Relaxed surfaces of ScIr2O6 (P21/m)

Miller indices refer to the conventional cell with roughly a = 4.6 Å, b = 8.9 Å, c = 4.9 Å, beta = 90.6°. A slab's termination, or an adsorbate's site, needn't be the most stable one. Unless it was free, the lattice is the bulk crystal's, which may come from another functional.

A (001) slab (24 Ir, 72 O and 12 Sc atoms), relaxed in r2SCAN:
108
Lattice="8.8427 0 0 0 9.3591 0 0 0 28.9413" pbc="T T F"
O 2.211 1.453 7.308
O 2.211 6.132 7.308
O 5.096 1.073 7.607
O 8.168 1.073 7.607
O 5.096 5.752 7.607
O 8.168 5.752 7.607
Ir 0.688 2.152 8.246
Ir 3.733 2.152 8.246
Ir 0.688 6.832 8.246
Ir 3.733 6.832 8.246
Sc 6.632 0.077 8.637
Sc 6.632 4.757 8.637
O 2.211 3.366 8.867
O 2.211 8.045 8.867
O 5.132 3.311 9.238
O 8.132 3.311 9.238
O 5.132 7.99 9.238
O 8.132 7.99 9.238
O 0.704 1.312 9.968
O 3.718 1.312 9.968
O 0.704 5.992 9.968
O 3.718 5.992 9.968
O 6.632 1.306 10.212
O 6.632 5.986 10.212
Sc 2.211 4.632 10.624
Sc 2.211 9.312 10.624
Ir 5.105 2.344 10.96
Ir 8.159 2.344 10.96
Ir 5.105 7.023 10.96
Ir 8.159 7.023 10.96
O 0.731 3.556 11.584
O 3.69 3.556 11.584
O 0.731 8.236 11.584
O 3.69 8.236 11.584
O 6.632 3.375 11.737
O 6.632 8.054 11.737
O 2.211 1.271 12.295
O 2.211 5.951 12.295
O 5.18 1.101 12.492
O 8.084 1.101 12.492
O 5.18 5.78 12.492
O 8.084 5.78 12.492
Ir 0.686 2.289 13.111
Ir 3.736 2.289 13.111
Ir 0.686 6.969 13.111
Ir 3.736 6.969 13.111
Sc 6.632 4.576 13.432
Sc 6.632 9.256 13.432
O 2.211 3.3 13.854
O 2.211 7.98 13.854
O 5.127 3.318 14.174
O 8.137 3.318 14.174
O 5.127 7.998 14.174
O 8.137 7.998 14.174
O 0.705 1.257 14.767
O 3.716 1.257 14.767
O 0.705 5.937 14.767
O 3.716 5.937 14.767
O 6.632 1.275 15.087
O 6.632 5.954 15.087
Sc 2.211 -0.001 15.509
Sc 2.211 4.679 15.509
Ir 5.107 2.286 15.83
Ir 8.157 2.286 15.83
Ir 5.107 6.966 15.83
Ir 8.157 6.966 15.83
O 0.759 3.475 16.449
O 3.663 3.475 16.449
O 0.759 8.154 16.449
O 3.663 8.154 16.449
O 6.632 3.304 16.647
O 6.632 7.983 16.647
O 2.211 1.201 17.205
O 2.211 5.88 17.205
O 5.153 1.019 17.358
O 8.111 1.019 17.358
O 5.153 5.698 17.358
O 8.111 5.698 17.358
Ir 0.683 2.231 17.981
Ir 3.738 2.231 17.981
Ir 0.683 6.911 17.981
Ir 3.738 6.911 17.981
Sc 6.632 4.623 18.317
Sc 6.632 9.302 18.317
O 2.211 3.269 18.73
O 2.211 7.948 18.73
O 5.125 3.263 18.973
O 8.139 3.263 18.973
O 5.125 7.942 18.973
O 8.139 7.942 18.973
O 0.711 1.264 19.703
O 3.711 1.264 19.703
O 0.711 5.944 19.703
O 3.711 5.944 19.703
O 6.632 1.209 20.074
O 6.632 5.889 20.074
Sc 2.211 4.498 20.304
Sc 2.211 9.177 20.304
Ir 5.109 2.423 20.696
Ir 8.155 2.423 20.696
Ir 5.109 7.102 20.696
Ir 8.155 7.102 20.696
O 0.675 3.503 21.334
O 3.747 3.503 21.334
O 0.675 8.182 21.334
O 3.747 8.182 21.334
O 6.632 3.122 21.633
O 6.632 7.802 21.633

A (120) slab (16 Ir, 48 O and 8 Sc atoms), relaxed in r2SCAN:
72
Lattice="4.8716 0 0 0.1003 12.8754 0 0 0 27.2975" pbc="T T F"
O 2.88 11.57 7.421
O 0.391 4.96 7.638
O 4.329 2.493 8.01
O 2.24 8.91 8
Ir 3.652 4.183 8.353
O 2.979 6.073 8.419
Ir 1.556 10.622 8.386
O 0.464 12.385 8.57
O 4.686 9.919 8.796
Sc 3.777 7.97 8.882
Sc 0.964 1.487 8.962
O 2.008 3.288 9.024
Ir 3.655 11.663 9.244
Ir 1.433 5.196 9.28
O 2.745 0.573 9.683
O 0.674 6.994 9.701
O 4.62 4.478 9.999
O 2.058 10.853 10.21
O 2.923 8.174 10.662
O 0.284 1.61 10.827
O 2.216 5.523 11.119
O 4.372 11.967 11.089
Ir 3.481 0.849 11.523
Ir 1.384 7.284 11.532
O 2.878 2.726 11.73
O 0.339 9.002 11.838
Sc 3.811 4.593 12.043
Sc 1.067 10.94 12.113
O 4.595 6.531 12.216
O 2.064 12.802 12.339
Ir 1.342 1.795 12.547
Ir 3.545 8.251 12.542
O 0.599 3.589 12.943
O 2.759 10.055 12.928
O 4.532 1.066 13.251
O 1.997 7.392 13.42
O 2.874 4.754 13.878
O 0.338 11.079 14.047
O 2.112 2.091 14.37
O 4.272 8.557 14.356
Ir 1.326 3.895 14.756
Ir 3.529 10.351 14.751
O 2.907 12.219 14.959
O 0.276 5.615 15.082
Sc 3.804 1.206 15.185
Sc 1.06 7.553 15.255
O 4.532 3.144 15.46
O 1.993 9.421 15.568
Ir 3.487 4.862 15.766
Ir 1.39 11.297 15.776
O 0.499 0.179 16.21
O 2.655 6.623 16.179
O 4.587 10.536 16.471
O 1.948 3.972 16.637
O 2.813 1.293 17.088
O 0.251 7.668 17.299
O 4.197 5.152 17.597
O 2.126 11.573 17.615
Ir 3.438 6.951 18.018
Ir 1.216 0.483 18.054
O 2.863 8.858 18.275
Sc 3.906 10.66 18.336
Sc 1.095 4.176 18.417
O 0.185 2.228 18.502
O 4.507 12.637 18.728
Ir 3.315 1.524 18.912
O 1.892 6.073 18.879
Ir 1.218 7.963 18.946
O 2.631 3.236 19.298
O 0.542 9.653 19.288
O 4.48 7.186 19.66
O 1.991 0.576 19.877

A (11-1) slab (32 Ir, 96 O and 16 Sc atoms), relaxed in r2SCAN:
144
Lattice="10.0958 0 0 -4.653 12.6062 0 0 0 27.1637" pbc="T T F"
O 4.799 5.551 7.407
O 2.472 11.854 7.407
O -0.393 5.523 7.736
O -2.72 11.826 7.736
O 0.313 2.885 8.014
O 5.529 2.916 8.021
O -2.013 9.188 8.014
O 3.202 9.22 8.021
Ir 1.161 4.47 8.291
Ir -1.166 10.773 8.291
Ir 6.12 4.665 8.428
O 2.235 6.207 8.36
Ir 3.793 10.968 8.428
O -0.092 12.51 8.36
O 9.431 0.166 8.663
O 2.98 3.795 8.695
O 7.105 6.469 8.663
O 0.654 10.098 8.695
Sc 3.947 1.921 8.766
Sc 1.621 8.224 8.766
O 7.882 4.04 8.947
O 5.555 10.343 8.947
Sc 8.744 2.042 9.072
Sc 6.417 8.345 9.072
Ir 3.916 5.557 9.184
Ir 1.59 11.86 9.184
Ir -1.262 5.796 9.411
Ir -3.588 12.1 9.411
O 2.027 1.211 9.525
O -0.299 7.514 9.525
O 6.986 1.075 9.725
O 4.66 7.378 9.725
O 0.433 4.886 9.992
O -1.893 11.189 9.992
O 5.477 4.789 10.216
O 3.151 11.092 10.216
O 4.618 2.12 10.605
O 2.291 8.423 10.605
O -0.471 2.104 10.837
O -2.798 8.407 10.837
O 3.076 5.788 10.95
O 0.749 12.091 10.95
O -2.066 5.734 11.222
O -4.393 12.037 11.222
Ir 1.253 1.146 11.347
Ir -1.074 7.45 11.347
Ir 6.179 1.293 11.503
Ir 3.853 7.596 11.503
O 2.235 2.831 11.701
O -0.091 9.134 11.701
O 7.132 3.027 11.881
Sc 1.488 4.83 11.903
O 4.805 9.33 11.88
Sc -0.838 11.133 11.903
O 2.952 0.405 12.079
O 0.626 6.708 12.079
Sc 6.35 4.924 12.193
Sc 4.023 11.227 12.193
O 7.877 0.615 12.268
O 5.55 6.918 12.268
Ir 3.927 2.122 12.462
Ir 1.6 8.425 12.462
Ir 8.833 2.302 12.64
Ir 6.506 8.605 12.64
O -0.301 4.032 12.718
O -2.628 10.335 12.718
O 4.649 3.958 12.939
O 2.323 10.261 12.939
O 0.474 1.371 13.136
O -1.853 7.674 13.136
O 5.491 1.307 13.366
O 3.165 7.61 13.366
O 2.278 4.996 13.798
O -0.048 11.299 13.798
O 7.296 4.932 14.028
O 4.969 11.236 14.028
O 3.12 2.345 14.225
O 0.794 8.648 14.225
O 8.071 2.271 14.446
O 5.744 8.574 14.446
Ir -1.063 4.002 14.524
Ir -3.39 10.305 14.524
Ir 3.842 4.181 14.702
Ir 1.516 10.484 14.702
O -0.107 5.688 14.896
O -2.434 11.991 14.896
Sc 1.419 1.379 14.97
Sc -0.907 7.682 14.97
O 4.817 5.898 15.084
O 2.491 12.201 15.084
Sc 6.281 1.473 15.261
O 0.637 3.276 15.283
Sc 3.955 7.776 15.261
O -1.689 9.579 15.283
O 5.534 3.472 15.463
O 3.208 9.775 15.463
Ir 1.59 5.01 15.66
Ir -0.736 11.313 15.66
Ir 6.517 5.157 15.817
Ir 4.19 11.46 15.817
O 9.836 0.569 15.942
O 7.509 6.872 15.942
O 4.693 0.515 16.213
O 2.367 6.818 16.213
O 8.241 4.199 16.326
O 5.914 10.502 16.326
O 3.152 4.183 16.559
O 0.825 10.486 16.559
O 2.292 1.514 16.947
O -0.034 7.817 16.947
O 7.336 1.418 17.172
O 5.01 7.721 17.172
O 0.783 5.228 17.439
O -1.543 11.531 17.439
O 5.742 5.092 17.639
O 3.416 11.395 17.639
Ir 9.031 0.507 17.753
Ir 6.705 6.81 17.753
Ir 3.853 0.746 17.979
Ir 1.527 7.049 17.979
Sc -0.974 4.261 18.092
Sc -3.301 10.564 18.092
O -0.112 2.263 18.217
O -2.439 8.566 18.217
Sc 3.822 4.382 18.398
Sc 1.496 10.685 18.398
O 4.789 2.508 18.468
O -1.662 6.137 18.501
O 2.463 8.812 18.468
O -3.988 12.44 18.501
Ir 1.65 1.638 18.736
Ir -0.677 7.941 18.736
O 5.534 0.096 18.804
O 3.208 6.399 18.804
Ir 6.609 1.833 18.873
Ir 4.282 8.136 18.873
O 2.241 3.387 19.142
O 7.456 3.418 19.149
O -0.086 9.69 19.142
O 5.129 9.721 19.149
O 8.163 0.78 19.428
O 5.836 7.083 19.428
O 2.971 0.752 19.757
O 0.644 7.055 19.757

A (111) slab (32 Ir, 96 O and 16 Sc atoms), relaxed in r2SCAN:
144
Lattice="10.0958 0 0 4.7498 12.7246 0 0 0 26.9189" pbc="T T F"
O 5.262 0.876 7.488
O 7.637 7.239 7.488
O 10.234 0.821 7.708
O 12.609 7.183 7.708
O 4.377 3.517 7.85
O 6.752 9.88 7.85
O 9.381 3.28 8.04
O 11.756 9.642 8.04
Ir 3.749 1.836 8.176
Ir 6.124 8.199 8.176
O 2.824 0.059 8.376
Ir 8.585 1.641 8.373
O 10.257 6.135 8.357
O 5.199 6.421 8.376
Ir 10.96 8.003 8.373
O 12.632 12.497 8.357
O 6.923 2.62 8.796
Sc 6.041 4.515 8.753
O 9.298 8.982 8.796
Sc 8.416 10.877 8.753
O 1.926 2.391 8.907
Sc 10.951 4.195 8.944
O 4.301 8.753 8.907
Sc 13.325 10.557 8.944
Ir 6.313 0.715 9.146
Ir 8.687 7.077 9.146
Ir 1.132 0.592 9.313
Ir 3.506 6.954 9.313
O 2.697 5.147 9.467
O 7.84 5.348 9.543
O 5.072 11.509 9.467
O 10.215 11.711 9.543
O 4.654 1.526 9.83
O 7.029 7.888 9.83
O 9.509 1.335 10.017
O 11.884 7.698 10.017
O 5.332 4.395 10.563
O 7.707 10.758 10.563
O 10.236 4.201 10.812
O 12.611 10.563 10.812
O 7.048 0.376 11.045
O 9.423 6.738 11.045
O 2.09 0.645 11.062
O 4.465 7.007 11.062
Ir 3.629 5.224 11.222
Ir 6.003 11.586 11.222
Ir 8.536 5.044 11.426
Ir 10.911 11.406 11.426
O 7.84 3.198 11.585
O 2.848 3.471 11.637
O 10.215 9.561 11.585
O 5.223 9.834 11.637
Sc 3.773 1.602 11.868
Sc 6.148 7.964 11.868
Sc 8.626 1.283 12.031
Sc 11.001 7.645 12.031
O 12 5.802 12.108
O 6.999 6.048 12.129
O 14.375 12.164 12.108
O 9.374 12.411 12.129
Ir 6.303 4.201 12.327
Ir 8.678 10.563 12.327
Ir 11.221 4.052 12.531
Ir 13.596 10.414 12.531
O 10.413 2.246 12.653
O 5.469 2.474 12.723
O 12.788 8.608 12.653
O 7.844 8.836 12.723
O 4.611 5.038 12.949
O 6.986 11.4 12.949
O 9.493 4.844 13.179
O 11.868 11.207 13.179
O 2.978 1.518 13.74
O 5.353 7.88 13.74
O 7.86 1.325 13.97
O 10.234 7.687 13.97
O 7.002 3.888 14.196
O 9.377 10.251 14.196
O 2.057 4.116 14.266
O 4.432 10.479 14.266
Ir 1.249 2.311 14.387
Ir 3.624 8.673 14.387
Ir 6.168 2.161 14.592
Ir 8.543 8.524 14.592
O 5.471 0.314 14.79
O 0.47 0.56 14.811
O 7.846 6.676 14.79
O 2.845 6.923 14.811
Sc 3.845 5.079 14.888
Sc 6.22 11.442 14.888
Sc 8.698 4.76 15.051
Sc 11.072 11.123 15.051
O 9.623 2.891 15.282
O 4.631 3.164 15.334
O 11.998 9.253 15.282
O 7.006 9.526 15.334
Ir 3.934 1.319 15.493
Ir 6.309 7.681 15.493
Ir 8.842 1.139 15.697
Ir 11.217 7.501 15.697
O 10.381 5.718 15.857
O 5.423 5.986 15.874
O 12.756 12.08 15.857
O 7.798 12.349 15.874
O 2.234 2.161 16.106
O 4.609 8.524 16.106
O 7.138 1.967 16.356
O 9.513 8.329 16.356
O 2.961 5.027 16.902
O 5.336 11.389 16.902
O 7.817 4.836 17.089
O 10.192 11.199 17.089
O 4.63 1.014 17.376
O 7.005 7.376 17.376
O 9.774 1.215 17.451
O 12.149 7.578 17.451
Ir 11.339 5.77 17.606
Ir 13.714 12.132 17.606
Ir 6.158 5.648 17.773
Ir 8.533 12.01 17.773
Sc 1.52 2.168 17.975
O 10.544 3.972 18.012
Sc 3.895 8.53 17.975
O 12.919 10.334 18.012
O 5.548 3.743 18.123
O 7.923 10.105 18.123
Sc 6.43 1.847 18.166
Sc 8.805 8.21 18.166
Ir 3.886 4.722 18.546
O 9.647 6.303 18.543
Ir 6.261 11.084 18.546
O 12.022 12.666 18.543
O 2.214 0.227 18.561
O 4.589 6.59 18.561
Ir 8.722 4.526 18.743
Ir 11.096 10.888 18.743
O 3.09 3.083 18.879
O 5.464 9.445 18.879
O 8.094 2.845 19.068
O 10.469 9.207 19.068
O 2.237 5.541 19.21
O 4.612 11.903 19.21
O 7.209 5.486 19.431
O 9.584 11.848 19.431

A (100) slab (16 Ir, 48 O and 8 Sc atoms), relaxed in r2SCAN:
72
Lattice="4.8716 0 0 0 8.8427 0 0 0 33.4778" pbc="T T F"
O 2.96 2.211 8.412
O 0.26 0.504 8.516
O 0.26 3.917 8.516
O 2.812 5.194 8.457
O 2.812 8.07 8.457
O 0.619 6.632 8.718
Sc 1.12 2.211 9.075
Ir 3.5 0.618 9.589
Ir 3.5 3.803 9.589
Ir 1.34 5.166 9.671
Ir 1.34 8.098 9.671
O 4.379 2.211 10.523
O 4.512 5.154 10.71
O 4.512 8.11 10.71
O 1.877 0.901 10.762
O 1.877 3.52 10.762
O 2.075 6.632 10.829
Sc 3.798 6.632 11.955
Sc 0.99 2.211 12.199
O 2.807 5.149 13.166
O 2.807 8.115 13.166
O 2.674 2.211 13.337
O 0.236 0.695 13.368
O 0.236 3.726 13.368
O 0.533 6.632 13.398
Ir 3.434 0.68 14.393
Ir 3.434 3.741 14.393
Ir 1.286 5.111 14.41
Ir 1.286 8.153 14.41
O 4.186 2.211 15.407
O 4.483 5.129 15.432
O 2.067 6.632 15.445
O 4.483 8.135 15.432
O 1.902 0.742 15.621
O 1.902 3.679 15.621
Sc 3.746 6.632 16.674
Sc 0.925 2.211 16.807
O 2.768 5.164 17.861
O 2.768 8.1 17.861
O 0.188 0.707 18.05
O 2.604 2.211 18.037
O 0.188 3.714 18.05
O 0.484 6.632 18.075
Ir 3.385 0.69 19.071
Ir 3.385 3.732 19.071
Ir 1.236 5.102 19.088
Ir 1.236 8.162 19.088
O 4.138 2.211 20.083
O 4.434 5.117 20.114
O 1.996 6.632 20.144
O 4.434 8.147 20.114
O 1.864 0.728 20.316
O 1.864 3.694 20.316
Sc 3.681 6.632 21.282
Sc 0.873 2.211 21.527
O 2.596 2.211 22.653
O 2.794 5.323 22.719
O 2.794 7.941 22.719
O 0.159 0.732 22.771
O 0.159 3.689 22.771
O 0.292 6.632 22.959
Ir 3.33 0.745 23.811
Ir 3.33 3.676 23.811
Ir 1.17 5.039 23.892
Ir 1.17 8.225 23.892
Sc 3.552 6.632 24.407
O 4.051 2.211 24.763
O 1.859 0.773 25.025
O 1.859 3.649 25.025
O 4.41 4.925 24.965
O 4.41 8.339 24.965
O 1.711 6.632 25.07

A (031) slab (40 Ir, 120 O and 20 Sc atoms), relaxed in r2SCAN:
180
Lattice="9.3591 0 0 -0.1567 17.0809 0 0 0 26.8739" pbc="T T F"
O 3.509 0.221 7.309
O 8.189 0.221 7.309
O 3.589 5.991 7.503
O 8.269 5.991 7.503
O 3.209 8.855 7.535
O 7.888 8.855 7.535
O 3.524 2.881 7.56
O 8.203 2.881 7.56
O 3.419 11.632 7.66
O 8.098 11.632 7.66
O 3.416 14.688 7.671
O 8.096 14.688 7.671
Ir 2.507 1.519 8.333
Ir 7.186 1.519 8.333
Ir 2.487 7.215 8.31
Ir 7.167 7.215 8.31
Sc 4.631 4.336 8.423
Sc 9.311 4.336 8.423
Ir 2.384 16.046 8.408
Ir 7.063 16.046 8.408
Ir 2.444 10.278 8.502
Ir 7.124 10.278 8.502
Sc 4.43 13.174 8.562
Sc 9.11 13.174 8.562
O 1.196 0.218 9.148
O 5.875 0.218 9.148
O 1.345 5.794 9.137
O 6.025 5.794 9.137
O 1.303 8.642 9.065
O 5.983 8.642 9.065
O 1.111 11.58 9.119
O 5.79 11.58 9.119
O 1.358 2.968 9.177
O 6.038 2.968 9.177
O 1.272 14.554 9.295
O 5.952 14.554 9.295
O 3.331 1.693 10.094
O 8.011 1.693 10.094
O 3.573 4.386 10.094
O 8.253 4.386 10.094
O 3.313 7.064 10.055
O 7.993 7.064 10.055
O 3.495 10 10.07
O 8.175 10 10.07
O 3.217 15.907 10.133
O 7.897 15.907 10.133
O 3.291 13.033 10.179
O 7.971 13.033 10.179
Sc 0.098 8.489 10.814
Sc 4.777 8.489 10.814
Ir 2.245 11.41 10.787
Ir 6.924 11.41 10.787
Ir 2.298 5.651 10.928
Ir 6.977 5.651 10.928
Sc 0.024 0.282 11.006
Sc 4.704 0.282 11.006
Ir 2.326 3.114 10.958
Ir 7.005 3.114 10.958
Ir 2.206 14.444 11.02
Ir 6.885 14.444 11.02
O 1.197 12.813 11.634
O 5.876 12.813 11.634
O 1.211 9.93 11.672
O 5.891 9.93 11.672
O 1.092 4.379 11.823
O 5.772 4.379 11.823
O 1.25 7.076 11.757
O 5.93 7.076 11.757
O 0.954 15.793 11.755
O 5.633 15.793 11.755
O 1.307 1.673 11.862
O 5.986 1.673 11.862
O 3.251 11.248 12.468
O 7.931 11.248 12.468
O 3.375 0.118 12.635
O 8.055 0.118 12.635
O 3.489 8.526 12.556
O 8.169 8.526 12.556
O 3.421 14.248 12.572
O 8.1 14.248 12.572
O 3.36 2.969 12.683
O 8.039 2.969 12.683
O 3.307 5.82 12.678
O 7.986 5.82 12.678
Sc -0.054 12.666 13.325
Sc 4.625 12.666 13.325
Ir 2.179 15.573 13.312
Ir 6.858 15.573 13.312
Ir 2.246 9.81 13.382
Ir 6.926 9.81 13.382
Sc 4.577 4.415 13.549
Sc 9.257 4.415 13.549
Ir 2.277 7.271 13.491
Ir 6.956 7.271 13.491
Ir 2.344 1.508 13.561
Ir 7.024 1.508 13.561
O 1.216 11.261 14.196
O 5.896 11.261 14.196
O 1.163 14.112 14.191
O 5.843 14.112 14.191
O 1.148 16.963 14.239
O 5.827 16.963 14.239
O 1.102 2.832 14.301
O 5.782 2.832 14.301
O 1.034 8.555 14.317
O 5.713 8.555 14.317
O 1.272 5.833 14.406
O 5.951 5.833 14.406
O 3.216 15.408 15.012
O 7.896 15.408 15.012
O 3.569 1.288 15.119
O 8.249 1.288 15.119
O 3.273 10.005 15.117
O 7.952 10.005 15.117
O 3.431 12.702 15.051
O 8.11 12.702 15.051
O 3.326 4.268 15.24
O 8.006 4.268 15.24
O 3.312 7.151 15.202
O 7.991 7.151 15.202
Ir 2.317 2.637 15.854
Ir 6.997 2.637 15.854
Ir 2.225 11.43 15.946
Ir 6.905 11.43 15.946
Ir 2.197 13.967 15.916
Ir 6.877 13.967 15.916
Sc 4.499 16.799 15.868
Sc 9.179 16.799 15.868
Ir 2.278 5.671 16.087
Ir 6.958 5.671 16.087
Sc 4.425 8.592 16.06
Sc 9.105 8.592 16.06
O 1.306 1.173 16.741
O 5.985 1.173 16.741
O 1.232 4.048 16.695
O 5.911 4.048 16.695
O 1.028 7.081 16.804
O 5.707 7.081 16.804
O 1.21 10.017 16.819
O 5.889 10.017 16.819
O 0.95 12.695 16.78
O 5.629 12.695 16.78
O 1.192 15.388 16.78
O 5.871 15.388 16.78
O 3.251 2.526 17.579
O 7.93 2.526 17.579
O 3.178 11.287 17.737
O 7.857 11.287 17.737
O 3.165 14.113 17.697
O 7.844 14.113 17.697
O 3.327 16.863 17.726
O 8.007 16.863 17.726
O 3.412 5.501 17.755
O 8.092 5.501 17.755
O 3.22 8.439 17.809
O 7.899 8.439 17.809
Sc 0.092 3.907 18.312
Sc 4.772 3.907 18.312
Ir 2.079 6.803 18.372
Ir 6.758 6.803 18.372
Ir 2.139 1.035 18.466
Ir 6.819 1.035 18.466
Sc -0.108 12.745 18.451
Sc 4.571 12.745 18.451
Ir 2.016 15.562 18.541
Ir 6.696 15.562 18.541
Ir 2.036 9.866 18.564
Ir 6.715 9.866 18.564
O 1.107 2.393 19.203
O 5.786 2.393 19.203
O 1.104 5.449 19.214
O 5.784 5.449 19.214
O 1.314 8.226 19.339
O 5.994 8.226 19.339
O 0.999 14.2 19.314
O 5.679 14.2 19.314
O 0.934 11.09 19.371
O 5.613 11.09 19.371
O 1.014 16.86 19.565
O 5.693 16.86 19.565

A (30-2) slab (32 Ir, 96 O and 16 Sc atoms), relaxed in r2SCAN:
144
Lattice="8.8427 0 0 0 17.2699 0 0 0 26.6871" pbc="T T F"
O 6.632 13.664 7.414
O 0.478 14.047 7.641
O 3.944 14.047 7.641
Ir 5.059 12.59 8.095
Ir 8.205 12.59 8.095
O 6.632 11.308 8.188
O 0.615 11.319 8.395
O 3.807 11.319 8.395
O 0.576 7.525 8.749
O 3.845 7.525 8.749
Sc 6.632 15.267 8.695
O 2.211 16.021 8.674
O 6.632 7.52 8.941
O 5.017 16.476 8.888
O 8.247 16.476 8.888
Sc 6.632 9.5 9.095
Ir 0.762 15.001 9.26
Ir 3.659 15.001 9.26
O 6.632 5.098 9.62
Ir 5.053 6.328 9.562
Ir 8.211 6.328 9.562
O 5.325 13.819 9.65
O 7.939 13.819 9.65
Sc 2.211 11.532 9.8
O 2.211 13.691 9.754
O 0.579 4.948 9.9
O 3.843 4.948 9.9
O 0.679 1.232 10.145
O 3.742 1.232 10.145
O 2.211 9.348 10.097
O 6.632 1.23 10.226
O 5.122 9.63 10.322
O 8.142 9.63 10.322
Sc 6.632 3.188 10.537
Ir 0.695 8.199 10.609
Ir 3.727 8.199 10.609
Ir 5.079 17.255 10.715
Ir 8.185 17.255 10.715
O 6.632 15.936 10.889
O 2.211 6.997 11.051
O 0.676 15.795 11.06
O 3.745 15.795 11.06
Sc 2.211 4.914 11.189
O 5.233 7.05 11.331
O 8.031 7.05 11.331
O 0.726 11.719 11.277
O 3.695 11.719 11.277
O 6.632 11.764 11.533
Sc 6.632 13.772 11.503
O 2.211 2.857 11.591
O 5.133 3.131 11.777
O 8.131 3.131 11.777
Ir 0.68 1.686 12.011
Ir 3.741 1.686 12.011
Ir 5.106 10.55 12.061
Ir 8.158 10.55 12.061
O 0.714 9.106 12.348
O 3.707 9.106 12.348
O 2.211 0.476 12.41
O 6.632 9.381 12.543
Sc 2.211 15.675 12.532
O 5.218 0.502 12.63
O 8.046 0.502 12.63
O 2.211 13.549 12.703
O 0.753 5.139 12.793
O 3.668 5.139 12.793
Sc 6.632 7.274 12.921
O 5.139 13.857 12.874
O 8.125 13.857 12.874
O 6.632 5.213 13.065
Ir 0.677 12.381 13.142
Ir 3.745 12.381 13.142
Ir 5.098 3.997 13.546
Ir 8.166 3.997 13.546
O 2.211 11.165 13.624
O 0.718 2.521 13.814
O 3.704 2.521 13.814
Sc 2.211 9.104 13.768
O 5.174 11.239 13.895
O 8.09 11.239 13.895
O 6.632 2.829 13.986
O 2.211 6.997 14.146
O 0.796 15.876 14.058
O 3.625 15.876 14.058
Sc 6.632 0.703 14.156
O 5.136 7.272 14.341
O 8.128 7.272 14.341
O 6.632 15.902 14.279
Ir 0.684 5.828 14.627
Ir 3.737 5.828 14.627
Ir 5.102 14.692 14.678
Ir 8.162 14.692 14.678
O 0.712 13.247 14.911
O 3.71 13.247 14.911
O 6.632 13.521 15.097
Sc 2.211 2.606 15.185
O 2.211 4.614 15.156
O 5.147 4.659 15.411
O 8.117 4.659 15.411
O 0.812 9.328 15.357
O 3.61 9.328 15.357
Sc 6.632 11.464 15.501
O 5.098 0.583 15.628
O 8.166 0.583 15.628
O 6.632 9.381 15.637
O 2.211 0.443 15.8
Ir 0.657 16.393 15.973
Ir 3.764 16.393 15.973
Ir 5.116 8.179 16.079
Ir 8.148 8.179 16.079
Sc 2.211 13.19 16.152
O 0.7 6.748 16.367
O 3.721 6.748 16.367
O 2.211 15.148 16.462
O 5.1 15.146 16.544
O 8.164 15.146 16.544
O 6.632 7.03 16.591
O 5 11.43 16.789
O 8.264 11.43 16.789
O 6.632 2.686 16.935
Sc 6.632 4.846 16.887
O 0.904 2.56 17.039
O 3.518 2.56 17.039
Ir 0.632 10.05 17.126
Ir 3.79 10.05 17.126
O 2.211 11.28 17.068
Ir 5.183 1.377 17.428
Ir 8.081 1.377 17.428
Sc 2.211 6.879 17.594
O 2.211 8.858 17.748
O 0.596 17.172 17.8
O 3.826 17.172 17.8
O 4.998 8.853 17.94
O 8.266 8.853 17.94
O 6.632 0.357 18.015
Sc 2.211 1.111 17.993
O 5.036 5.057 18.293
O 8.228 5.057 18.293
O 2.211 5.07 18.502
Ir 0.639 3.788 18.594
Ir 3.783 3.788 18.594
O 4.899 2.33 19.048
O 8.365 2.33 19.048
O 2.211 2.714 19.275
